Relaxed structures: R32 Ni3Se2(01-12) on Fm-3m Co(110)

1 cell of Ni3Se2(01-12) on 3 of Co(110), with [01-1-1] along [1-1-2]; the film is strained by +2.4% and +1.8% in the plane and −1.8% along its normal. The learned potential PET-MAD placed the film on the substrate, for up to three pairs of terminations. DFT then relaxed up to 6 Å on each side of the interface, with the rest of the substrate held and the rest of the film rigid, and the same atoms of each slab alone.

The interface (30 Co, 12 Ni and 8 Se atoms), relaxed in r2SCAN+rVV10:
50
Lattice="2.4765 3.5023 0 -4.953 3.5023 0 0 0 38.4" pbc="T T F"
Co -1.238 1.751 7.577
Co 1.238 1.751 7.577
Co -1.238 5.253 7.577
Co 0 0 8.815
Co -2.477 3.502 8.815
Co 0 3.502 8.815
Co -1.238 1.751 10.053
Co 1.238 1.751 10.053
Co -1.238 5.253 10.053
Co 0 0 11.291
Co -2.477 3.502 11.291
Co 0 3.502 11.291
Co -1.238 1.751 12.529
Co 1.238 1.751 12.529
Co -1.238 5.253 12.529
Co -2.476 3.498 13.764
Co 0.002 3.504 13.766
Co -2.475 7.003 13.763
Co -1.233 1.748 15.004
Co -3.71 5.25 14.997
Co -1.239 5.248 15.007
Co -4.946 3.501 16.222
Co -2.479 3.486 16.24
Co 0.006 3.504 16.238
Co -3.704 5.264 17.408
Co -1.246 1.741 17.476
Co -1.23 5.224 17.488
Co -4.89 3.516 18.622
Co -2.445 3.401 18.68
Co -0.036 3.542 18.725
Se 1.286 1.828 19.841
Ni -1.262 1.697 19.966
Ni -1.238 5.214 19.999
Ni 0.024 3.344 21.322
Se -1.771 4.569 22.215
Se -0.642 1.139 22.255
Ni -3.71 3.292 22.858
Ni 0 4.682 23.682
Ni -2.481 5.104 24.375
Se 0.587 2.873 25.046
Se -3.092 2.921 25.149
Ni -1.248 1.578 25.833
Ni -2.524 6.415 26.548
Ni -0.009 3.354 27.265
Se -1.924 4.599 27.902
Se -0.583 1.192 28.059
Ni -3.823 3.323 28.727
Ni 0.011 4.825 29.244
Ni -2.267 4.728 30.13
Se -3.164 2.746 30.917

The strained slab of R32 Ni3Se2(01-12) alone (12 Ni and 8 Se atoms), relaxed in r2SCAN+rVV10:
20
Lattice="2.4765 3.5023 0 -4.953 3.5023 0 0 0 25.6" pbc="T T F"
Se 0.803 2.929 7.014
Ni -0.864 1.484 7.776
Ni -2.551 6.343 8.651
Ni 0.044 3.389 9.179
Se -1.852 4.569 9.826
Se -0.568 1.214 10.013
Ni -3.7 3.322 10.646
Ni -0.006 4.661 11.349
Ni -2.442 5.075 12.06
Se 0.624 2.851 12.746
Se -3.055 2.899 12.849
Ni -1.21 1.556 13.533
Ni -2.487 6.394 14.248
Ni 0.028 3.333 14.965
Se -1.887 4.578 15.602
Se -0.546 1.17 15.759
Ni -3.785 3.301 16.427
Ni 0.048 4.803 16.944
Ni -2.23 4.707 17.83
Se -3.126 2.725 18.617
